Relaxed structures: amorphous Si0.7Y0.3O1.59N0.18 on GaN

The learned potential PET-MAD made the insulator by melting and quenching. DFT then relaxed each cell, the stacks only partly.

A periodic stack with two interfaces, and hydrogen caps where the channel is cut (Ga120H18N129O75Si30Y13), relaxed in r2SCAN:
385
Lattice="9.5674 5.5237 0 -9.5674 5.5237 0 0 0 48.1766" pbc="T T T"
Ga 4.746 2.742 0.018
Ga 1.558 2.734 0.061
Ga 6.321 5.471 0.178
Ga 1.52 8.27 0.243
Ga 4.768 8.287 0.244
N -4.803 4.634 0.499
N -1.661 4.538 0.557
N -6.404 7.303 0.616
N 3.154 7.334 0.567
N 1.601 10.119 0.595
N -0.059 1.837 0.65
N 1.555 4.566 0.689
N 4.71 4.56 0.707
N 7.974 4.638 0.702
N -3.187 7.404 0.661
N -0.049 7.356 0.691
N 6.324 7.352 0.697
Ga -1.607 4.586 2.53
Ga -3.174 1.841 2.634
Ga -0.013 1.845 2.575
Ga -7.97 4.626 2.574
Ga -4.788 4.638 2.552
Ga 1.588 4.594 2.596
Ga 4.768 4.588 2.615
Ga 3.183 7.344 2.62
Ga -6.381 7.357 2.561
Ga -3.188 7.377 2.584
Ga -0.022 7.355 2.626
Ga -1.583 10.129 2.611
N 0 0 3.237
N -4.784 2.762 3.237
N -1.595 2.762 3.237
N 1.595 2.762 3.237
N 4.784 2.762 3.237
N -6.378 5.524 3.237
N -3.189 5.524 3.237
N 0 5.524 3.237
N 3.189 5.524 3.237
N 6.378 5.524 3.237
N -1.595 8.286 3.237
N 1.595 8.286 3.237
Ga 0 0 5.194
Ga -4.784 2.762 5.194
Ga -1.595 2.762 5.194
Ga 1.595 2.762 5.194
Ga 4.784 2.762 5.194
Ga -6.378 5.524 5.194
Ga -3.189 5.524 5.194
Ga 0 5.524 5.194
Ga 3.189 5.524 5.194
Ga 6.378 5.524 5.194
Ga -1.595 8.286 5.194
Ga 1.595 8.286 5.194
N -3.189 1.841 5.835
N 0 1.841 5.835
N 3.189 1.841 5.835
N -7.973 4.603 5.835
N -4.784 4.603 5.835
N -1.595 4.603 5.835
N 1.595 4.603 5.835
N 4.784 4.603 5.835
N 7.973 4.603 5.835
N -3.189 7.365 5.835
N 0 7.365 5.835
N 3.189 7.365 5.835
Ga -3.189 1.841 7.792
Ga 0 1.841 7.792
Ga 3.189 1.841 7.792
Ga -7.973 4.603 7.792
Ga -4.784 4.603 7.792
Ga -1.595 4.603 7.792
Ga 1.595 4.603 7.792
Ga 4.784 4.603 7.792
Ga 7.973 4.603 7.792
Ga -3.189 7.365 7.792
Ga 0 7.365 7.792
Ga 3.189 7.365 7.792
N 0 0 8.432
N -4.784 2.762 8.432
N -1.595 2.762 8.432
N 1.595 2.762 8.432
N 4.784 2.762 8.432
N -6.378 5.524 8.432
N -3.189 5.524 8.432
N 0 5.524 8.432
N 3.189 5.524 8.432
N 6.378 5.524 8.432
N -1.595 8.286 8.432
N 1.595 8.286 8.432
Ga 0 0 10.389
Ga -4.784 2.762 10.389
Ga -1.595 2.762 10.389
Ga 1.595 2.762 10.389
Ga 4.784 2.762 10.389
Ga -6.378 5.524 10.389
Ga -3.189 5.524 10.389
Ga 0 5.524 10.389
Ga 3.189 5.524 10.389
Ga 6.378 5.524 10.389
Ga -1.595 8.286 10.389
Ga 1.595 8.286 10.389
N -3.189 1.841 11.029
N 0 1.841 11.029
N 3.189 1.841 11.029
N -7.973 4.603 11.029
N -4.784 4.603 11.029
N -1.595 4.603 11.029
N 1.595 4.603 11.029
N 4.784 4.603 11.029
N 7.973 4.603 11.029
N -3.189 7.365 11.029
N 0 7.365 11.029
N 3.189 7.365 11.029
H -3.189 1.841 12.049
H 0 1.841 12.049
H 3.189 1.841 12.049
H -7.973 4.603 12.049
H -1.595 4.603 12.049
H 4.784 4.603 12.049
H -3.189 7.365 12.049
H 0 7.365 12.049
H 3.189 7.365 12.049
H -3.189 1.841 16.009
H 0 1.841 16.009
H 3.189 1.841 16.009
H -7.973 4.603 16.009
H -1.595 4.603 16.009
H 4.784 4.603 16.009
H -3.189 7.365 16.009
H 0 7.365 16.009
H 3.189 7.365 16.009
N -3.189 1.841 17.029
N 0 1.841 17.029
N 3.189 1.841 17.029
N -7.973 4.603 17.029
N -4.784 4.603 17.029
N -1.595 4.603 17.029
N 1.595 4.603 17.029
N 4.784 4.603 17.029
N 7.973 4.603 17.029
N -3.189 7.365 17.029
N 0 7.365 17.029
N 3.189 7.365 17.029
Ga 0 0 17.669
Ga -4.784 2.762 17.669
Ga -1.595 2.762 17.669
Ga 1.595 2.762 17.669
Ga 4.784 2.762 17.669
Ga -6.378 5.524 17.669
Ga -3.189 5.524 17.669
Ga 0 5.524 17.669
Ga 3.189 5.524 17.669
Ga 6.378 5.524 17.669
Ga -1.595 8.286 17.669
Ga 1.595 8.286 17.669
N 0 0 19.626
N -4.784 2.762 19.626
N -1.595 2.762 19.626
N 1.595 2.762 19.626
N 4.784 2.762 19.626
N -6.378 5.524 19.626
N -3.189 5.524 19.626
N 0 5.524 19.626
N 3.189 5.524 19.626
N 6.378 5.524 19.626
N -1.595 8.286 19.626
N 1.595 8.286 19.626
Ga -3.189 1.841 20.266
Ga 0 1.841 20.266
Ga 3.189 1.841 20.266
Ga -7.973 4.603 20.266
Ga -4.784 4.603 20.266
Ga -1.595 4.603 20.266
Ga 1.595 4.603 20.266
Ga 4.784 4.603 20.266
Ga 7.973 4.603 20.266
Ga -3.189 7.365 20.266
Ga 0 7.365 20.266
Ga 3.189 7.365 20.266
N -3.189 1.841 22.223
N 0 1.841 22.223
N 3.189 1.841 22.223
N -7.973 4.603 22.223
N -4.784 4.603 22.223
N -1.595 4.603 22.223
N 1.595 4.603 22.223
N 4.784 4.603 22.223
N 7.973 4.603 22.223
N -3.189 7.365 22.223
N 0 7.365 22.223
N 3.189 7.365 22.223
Ga 0 0 22.863
Ga -4.784 2.762 22.863
Ga -1.595 2.762 22.863
Ga 1.595 2.762 22.863
Ga 4.784 2.762 22.863
Ga -6.378 5.524 22.863
Ga -3.189 5.524 22.863
Ga 0 5.524 22.863
Ga 3.189 5.524 22.863
Ga 6.378 5.524 22.863
Ga -1.595 8.286 22.863
Ga 1.595 8.286 22.863
N 0 0 24.82
N -4.784 2.762 24.82
N -1.595 2.762 24.82
N 1.595 2.762 24.82
N 4.784 2.762 24.82
N -6.378 5.524 24.82
N -3.189 5.524 24.82
N 0 5.524 24.82
N 3.189 5.524 24.82
N 6.378 5.524 24.82
N -1.595 8.286 24.82
N 1.595 8.286 24.82
Ga -1.593 4.596 25.358
Ga 3.183 7.378 25.422
Ga 6.381 7.358 25.43
Ga 0.02 1.839 25.484
Ga 3.193 1.846 25.501
Ga -4.777 4.623 25.495
Ga 1.577 4.603 25.474
Ga 4.796 4.608 25.478
Ga -3.178 7.375 25.501
Ga 0 7.383 25.523
Ga -1.59 10.12 25.471
Ga 1.604 10.118 25.459
N -1.566 4.536 27.223
N 3.215 7.416 27.321
N -3.159 1.83 27.354
N -7.918 4.583 27.374
N 1.54 4.645 27.44
N -1.55 10.125 27.4
N 0.082 1.827 27.479
N 3.225 1.877 27.46
N 4.821 4.643 27.451
N -4.711 4.672 27.508
N -3.139 7.384 27.475
N 0.008 7.406 27.543
Ga -1.563 2.738 27.925
Ga -4.735 2.782 27.936
Ga 3.171 5.579 27.918
Ga -9.494 5.483 27.985
Ga -3.018 5.535 28.02
Ga -0.126 5.541 27.998
Ga 4.819 2.785 28.093
Ga -6.375 5.553 28.125
Ga 6.465 5.552 28.057
Ga 1.674 8.297 28.147
Ga 1.656 2.809 28.17
Ga -1.592 8.333 28.274
O -1.668 5.619 29.483
O -1.729 2.969 29.727
O 3.105 5.951 29.712
O 4.809 8.07 29.758
O 4.955 3.055 29.912
O 1.971 3.205 29.926
O -6.869 5.587 29.871
O 7.048 5.814 29.874
O 0.125 10.509 29.862
N 2.087 8.449 30.036
N -1.877 8.75 30.12
Si 3.415 7.431 30.42
Si -1.515 4.376 30.559
Si 8.17 4.778 30.605
Si 1.72 10.053 30.609
Si -3.316 8.25 30.937
O 0.005 4.496 31.075
Y -3.179 1.95 31.348
Si 1.107 3.272 31.328
Y 3.889 4.563 31.317
O -3.297 6.755 31.394
O 0.335 1.931 31.714
O -2.618 4.087 31.699
O 4.115 6.852 31.772
O 5.855 3.83 32.126
O 1.425 10.169 32.145
O 8.213 5.231 32.154
N 2.261 3.816 32.46
O -5.527 5.638 32.905
Y -3.419 5.589 33.164
Y 0.519 0.599 33.385
O 6.439 6.97 33.474
Y 6.84 4.743 33.996
Si 2.086 3.369 34.054
O -2.088 7.132 34.133
O 0.47 3.062 34.209
O 2.558 1.809 34.289
O -2.085 3.673 34.41
Si -6.064 5.978 34.352
Si -3.275 2.525 34.685
O -4.548 3.462 34.722
O 5.088 4.916 35.046
Si -0.634 3.775 35.144
O -6.997 4.943 35.145
O 8.575 5.928 35.137
O -4.617 6.328 35.119
O 2.572 4.374 35.197
O -0.305 5.341 35.236
Si -1.244 6.678 35.396
O -0.178 7.878 35.791
Si 3.756 5.315 35.877
O 3.389 6.864 35.968
O -2.96 1.788 36.113
Y 3.585 8.958 36.353
Si -1.391 1.335 36.459
O -0.657 2.836 36.456
Si -4.045 6.517 36.639
N -2.332 6.246 36.716
O -4.329 8.069 36.985
O 3.906 4.766 37.435
Si 0.14 8.063 37.365
O -4.892 5.519 37.571
O 1.612 8.67 37.678
O -1.187 0.71 37.889
O -0.03 6.585 38.041
O -1.012 9.027 37.953
Si 4.768 3.598 38.115
Si -1.592 6.154 38.275
O 6.102 4.198 38.827
O -5.81 3.516 39.095
O 3.869 2.807 39.226
Si -2.083 8.951 39.195
Si 2.137 9.136 39.228
O 0.569 2.851 39.332
O -7.779 5.216 39.312
N -1.729 4.835 39.36
N -2.357 7.272 39.384
Y -5.725 6.091 39.593
Y -0.26 0.651 39.81
Si -0.718 3.599 39.982
O 1.425 8.288 40.342
O -1.711 2.404 40.433
Y -3.878 3.243 40.354
O -1.366 9.709 40.429
Y 2.306 3.646 40.549
Si -2.569 6.004 40.534
N -4.068 5.399 40.793
O 0.13 4.355 41.22
O 3.04 5.555 41.172
O 2.43 1.732 41.598
O -1.529 6.326 41.792
O -9.018 5.466 41.947
Y 0.05 8.787 41.922
O -4.148 2.813 42.31
Si -0.319 5.414 42.417
O 0.935 6.481 42.544
Si 2.569 6.097 42.597
Si -7.81 6.24 42.686
O -6.73 5.153 43.26
O 3.217 7.409 43.272
O 2.742 4.824 43.639
O -0.524 4.593 43.728
Si 4.73 7.957 43.692
O -0.48 8.689 43.935
O 1.293 1.466 44.101
O -4.712 6.444 44.307
N 5.509 6.748 44.543
Si -5.76 5.205 44.581
O -3.045 8.448 44.64
O -5.07 3.75 44.688
O 7.747 5.282 44.723
Y 4.581 4.707 44.992
Si -1.552 9.198 44.971
Y 1.07 4.41 45.15
Si -3.85 7.235 45.43
Si 6.858 6.445 45.487
Si 1.465 1.028 45.683
N -6.661 5.642 46.002
O -1.95 2.116 46.303
O 3.021 5.144 46.348
O -3.112 6.139 46.337
O -4.827 8.219 46.344
O 0.262 0.218 46.364
O 1.496 2.541 46.384
O 0.076 5.636 46.434
O -1.205 8.758 46.48
O 6.101 5.419 46.579
Ga -6.412 5.521 47.905
Ga -1.655 2.667 48.046
Ga 3.13 5.423 48.114
Ga 9.53 5.525 48.132
Ga -3.15 5.599 48.072
Ga -0.033 5.501 48.169
Ga -1.604 8.334 48.167

A periodic stack with two interfaces, and hydrogen caps where the channel is cut (Ga120H18N129O75Si30Y13), relaxed in r2SCAN:
385
Lattice="9.5674 5.5237 0 -9.5674 5.5237 0 0 0 47.7496" pbc="T T T"
Ga 1.557 2.696 0.114
Ga -0.048 5.491 0.132
Ga 3.159 5.528 0.064
Ga -0.072 10.997 0.078
N 6.341 7.349 0.49
N -1.643 4.542 0.64
N 1.558 4.56 0.633
N 7.891 4.561 0.642
N -3.249 7.334 0.555
N 1.579 10.096 0.568
N -0.051 1.815 0.699
N -4.815 4.594 0.666
N 4.74 4.589 0.715
N -6.422 7.335 0.709
N -0.04 7.349 0.696
N 3.145 7.371 0.672
Ga 6.373 7.359 2.526
Ga -0.011 1.842 2.621
Ga -7.967 4.599 2.562
Ga -4.79 4.604 2.592
Ga -1.609 4.589 2.597
Ga 1.597 4.597 2.605
Ga 4.784 4.6 2.607
Ga 7.951 4.595 2.583
Ga -6.376 7.36 2.618
Ga -3.2 7.364 2.55
Ga -0.004 7.373 2.614
Ga 3.184 7.371 2.602
N 0 0 3.237
N -4.784 2.762 3.237
N -1.595 2.762 3.237
N 1.595 2.762 3.237
N 4.784 2.762 3.237
N -6.378 5.524 3.237
N -3.189 5.524 3.237
N 0 5.524 3.237
N 3.189 5.524 3.237
N 6.378 5.524 3.237
N -1.595 8.286 3.237
N 1.595 8.286 3.237
Ga 0 0 5.194
Ga -4.784 2.762 5.194
Ga -1.595 2.762 5.194
Ga 1.595 2.762 5.194
Ga 4.784 2.762 5.194
Ga -6.378 5.524 5.194
Ga -3.189 5.524 5.194
Ga 0 5.524 5.194
Ga 3.189 5.524 5.194
Ga 6.378 5.524 5.194
Ga -1.595 8.286 5.194
Ga 1.595 8.286 5.194
N -3.189 1.841 5.835
N 0 1.841 5.835
N 3.189 1.841 5.835
N -7.973 4.603 5.835
N -4.784 4.603 5.835
N -1.595 4.603 5.835
N 1.595 4.603 5.835
N 4.784 4.603 5.835
N 7.973 4.603 5.835
N -3.189 7.365 5.835
N 0 7.365 5.835
N 3.189 7.365 5.835
Ga -3.189 1.841 7.792
Ga 0 1.841 7.792
Ga 3.189 1.841 7.792
Ga -7.973 4.603 7.792
Ga -4.784 4.603 7.792
Ga -1.595 4.603 7.792
Ga 1.595 4.603 7.792
Ga 4.784 4.603 7.792
Ga 7.973 4.603 7.792
Ga -3.189 7.365 7.792
Ga 0 7.365 7.792
Ga 3.189 7.365 7.792
N 0 0 8.432
N -4.784 2.762 8.432
N -1.595 2.762 8.432
N 1.595 2.762 8.432
N 4.784 2.762 8.432
N -6.378 5.524 8.432
N -3.189 5.524 8.432
N 0 5.524 8.432
N 3.189 5.524 8.432
N 6.378 5.524 8.432
N -1.595 8.286 8.432
N 1.595 8.286 8.432
Ga 0 0 10.389
Ga -4.784 2.762 10.389
Ga -1.595 2.762 10.389
Ga 1.595 2.762 10.389
Ga 4.784 2.762 10.389
Ga -6.378 5.524 10.389
Ga -3.189 5.524 10.389
Ga 0 5.524 10.389
Ga 3.189 5.524 10.389
Ga 6.378 5.524 10.389
Ga -1.595 8.286 10.389
Ga 1.595 8.286 10.389
N -3.189 1.841 11.029
N 0 1.841 11.029
N 3.189 1.841 11.029
N -7.973 4.603 11.029
N -4.784 4.603 11.029
N -1.595 4.603 11.029
N 1.595 4.603 11.029
N 4.784 4.603 11.029
N 7.973 4.603 11.029
N -3.189 7.365 11.029
N 0 7.365 11.029
N 3.189 7.365 11.029
H -3.189 1.841 12.049
H 0 1.841 12.049
H 3.189 1.841 12.049
H -7.973 4.603 12.049
H -1.595 4.603 12.049
H 4.784 4.603 12.049
H -3.189 7.365 12.049
H 0 7.365 12.049
H 3.189 7.365 12.049
H -3.189 1.841 16.009
H 0 1.841 16.009
H 3.189 1.841 16.009
H -7.973 4.603 16.009
H -1.595 4.603 16.009
H 4.784 4.603 16.009
H -3.189 7.365 16.009
H 0 7.365 16.009
H 3.189 7.365 16.009
N -3.189 1.841 17.029
N 0 1.841 17.029
N 3.189 1.841 17.029
N -7.973 4.603 17.029
N -4.784 4.603 17.029
N -1.595 4.603 17.029
N 1.595 4.603 17.029
N 4.784 4.603 17.029
N 7.973 4.603 17.029
N -3.189 7.365 17.029
N 0 7.365 17.029
N 3.189 7.365 17.029
Ga 0 0 17.669
Ga -4.784 2.762 17.669
Ga -1.595 2.762 17.669
Ga 1.595 2.762 17.669
Ga 4.784 2.762 17.669
Ga -6.378 5.524 17.669
Ga -3.189 5.524 17.669
Ga 0 5.524 17.669
Ga 3.189 5.524 17.669
Ga 6.378 5.524 17.669
Ga -1.595 8.286 17.669
Ga 1.595 8.286 17.669
N 0 0 19.626
N -4.784 2.762 19.626
N -1.595 2.762 19.626
N 1.595 2.762 19.626
N 4.784 2.762 19.626
N -6.378 5.524 19.626
N -3.189 5.524 19.626
N 0 5.524 19.626
N 3.189 5.524 19.626
N 6.378 5.524 19.626
N -1.595 8.286 19.626
N 1.595 8.286 19.626
Ga -3.189 1.841 20.266
Ga 0 1.841 20.266
Ga 3.189 1.841 20.266
Ga -7.973 4.603 20.266
Ga -4.784 4.603 20.266
Ga -1.595 4.603 20.266
Ga 1.595 4.603 20.266
Ga 4.784 4.603 20.266
Ga 7.973 4.603 20.266
Ga -3.189 7.365 20.266
Ga 0 7.365 20.266
Ga 3.189 7.365 20.266
N -3.189 1.841 22.223
N 0 1.841 22.223
N 3.189 1.841 22.223
N -7.973 4.603 22.223
N -4.784 4.603 22.223
N -1.595 4.603 22.223
N 1.595 4.603 22.223
N 4.784 4.603 22.223
N 7.973 4.603 22.223
N -3.189 7.365 22.223
N 0 7.365 22.223
N 3.189 7.365 22.223
Ga 0 0 22.863
Ga -4.784 2.762 22.863
Ga -1.595 2.762 22.863
Ga 1.595 2.762 22.863
Ga 4.784 2.762 22.863
Ga -6.378 5.524 22.863
Ga -3.189 5.524 22.863
Ga 0 5.524 22.863
Ga 3.189 5.524 22.863
Ga 6.378 5.524 22.863
Ga -1.595 8.286 22.863
Ga 1.595 8.286 22.863
N 0 0 24.82
N -4.784 2.762 24.82
N -1.595 2.762 24.82
N 1.595 2.762 24.82
N 4.784 2.762 24.82
N -6.378 5.524 24.82
N -3.189 5.524 24.82
N 0 5.524 24.82
N 3.189 5.524 24.82
N 6.378 5.524 24.82
N -1.595 8.286 24.82
N 1.595 8.286 24.82
Ga 3.19 1.842 25.449
Ga 0.013 1.863 25.445
Ga -1.595 4.619 25.424
Ga -7.951 4.593 25.465
Ga -4.773 4.608 25.47
Ga 1.608 4.612 25.507
Ga 4.788 4.62 25.49
Ga 7.958 4.6 25.454
Ga -3.183 7.359 25.462
Ga 0.008 7.363 25.488
Ga 3.197 7.366 25.463
Ga 6.37 7.366 25.452
N -1.568 4.646 27.314
N -3.171 1.879 27.378
N 7.999 4.628 27.43
N -4.742 4.651 27.409
N -6.346 7.377 27.363
N -3.141 7.384 27.405
N 3.239 7.406 27.374
N 0.058 1.88 27.451
N -7.928 4.618 27.493
N 1.665 4.634 27.483
N 4.846 4.654 27.452
N 0.048 7.379 27.451
Ga 0.028 0.028 27.821
Ga -1.584 2.819 27.917
Ga 4.826 2.787 27.943
Ga -4.735 2.821 28.041
Ga 1.678 2.798 28.134
Ga -3.138 5.549 28.073
Ga 0.02 5.514 28.064
Ga -6.304 5.559 28.07
Ga 3.264 5.592 28.134
Ga 6.426 5.619 28.148
Ga -1.551 8.287 28.056
Ga 1.653 8.262 28.108
O -1.689 3.029 29.72
O -0.251 5.223 29.824
O -4.864 8.237 29.793
O 2.057 2.596 29.915
O -4.925 2.942 29.882
O -2.934 5.381 29.891
O -6.105 5.835 29.916
O 6.639 5.815 29.943
O 3.561 5.996 29.917
O 1.96 8.139 29.916
O -1.663 8.376 29.866
Si -1.605 4.561 30.4
Si -6.156 7.414 30.402
Si 3.401 7.531 30.439
Y 5.885 4.142 31.21
O -0.08 0.897 31.333
Si -1.165 8.059 31.369
Y -1.999 1.753 31.473
O -0.129 9.308 31.72
O -0.256 6.847 31.937
O -1.739 4.176 31.96
Y -5.457 4.747 31.999
O -5.796 7.207 31.998
O 3.438 7.906 32.026
O -2.519 8.014 32.239
O 4.104 4.231 32.337
Si 0.319 10.779 32.338
O 7.102 5.403 32.568
N -7.63 4.912 32.86
Y 1.394 8.017 32.887
Si 3.626 2.951 33.119
O 2.065 2.815 33.504
Y -1.745 5.994 33.522
N -4.092 5.165 33.648
N -0.275 10.874 34.005
Si 7.561 5.317 34.135
O 4.505 2.724 34.486
Si -8.152 5.188 34.512
O 0.062 7.676 34.621
O 6.775 6.625 34.718
O -2.628 9.507 34.834
Si 1.575 2.546 35.038
O -0.79 5.093 35.129
Si -4.203 5.724 35.171
O 4.241 5.675 35.215
O 1.902 9.296 35.21
O -0.023 2.6 35.34
O -7.56 6.489 35.3
O -3.099 6.972 35.351
Si -3.729 8.496 35.434
N 1.843 4.063 35.836
Si 5.508 6.639 35.763
Si 1.047 7.996 35.859
Si 0.053 4.111 36.038
O 2.023 6.716 36.029
Si 2.911 5.359 36.166
O 5.025 8.09 36.154
O -4.876 5.394 36.528
O 5.438 3.338 36.951
O 6.092 5.837 37.051
O 0.662 8.553 37.319
O -0.366 4.125 37.576
O 3.599 5.138 37.638
Si 5.188 4.721 37.821
Y -5.057 3.679 37.884
O 2.957 7.715 38.556
Si 1.668 8.699 38.629
O -7.132 4.611 38.708
O -0.843 6.397 38.782
Si -0.482 4.8 39.059
O 2.798 2.495 39.332
O 5.497 4.909 39.361
O -4.109 2.766 39.677
O -1.872 4.181 39.674
O 0.723 8.293 39.858
N 0.909 4.659 39.996
Si -0.707 7.501 39.964
Si 2.169 3.574 40.329
Y 3.947 6.576 40.268
O -1.861 8.564 40.271
Y -6.921 6.115 40.358
Si -2.678 3.003 40.458
O -1.838 1.668 40.606
Y 7.187 5.149 40.878
N 3.174 4.562 41.305
O -5.019 5.489 41.333
O -0.658 6.666 41.36
O 1.545 2.419 41.458
O -8.573 5.35 41.454
O 5.363 5.95 41.841
O -3.08 3.641 41.959
Y 1.183 5.733 42.065
O 5.714 3.435 42.213
O 2.7 7.283 42.168
Si 4.572 4.568 42.283
Si -4.01 4.92 42.409
Y -2.015 7.915 42.596
O -1.134 9.976 42.737
Si 0.351 10.641 42.898
Si 1.226 2.473 43.027
O -2.91 5.865 43.177
O 0.533 3.922 43.405
N 0.206 1.245 43.661
O 2.709 2.191 43.742
O -4.915 4.344 43.741
O 4.102 4.822 43.823
O 1.322 9.73 43.816
O -0.219 6.776 43.875
Y 2.775 8.293 44.019
Y -1.37 4.642 44.355
Si -0.032 1.496 45.314
Si 3.084 1.9 45.29
Si -4.832 4.708 45.349
Si 4.418 4.688 45.384
Si -0.105 7.185 45.434
O -1.077 2.724 45.784
N -5.987 5.862 45.832
N 4.128 3.064 45.932
O -5.302 3.238 45.946
O -3.291 4.992 45.874
O 5.901 5.143 45.889
O 1.33 7.813 45.901
O -1.372 8.059 45.91
O 1.487 2.1 45.995
O 3.305 5.706 46.02
O -0.276 5.643 46.055
O 9.183 5.668 46.062
Ga 6.3 5.453 47.644
Ga -1.588 2.721 47.675
Ga 4.691 2.778 47.721
Ga -6.384 5.54 47.711
Ga -3.219 5.47 47.74
Ga 1.554 8.229 47.736
Ga -1.638 8.265 47.721
Ga 4.695 8.289 47.719
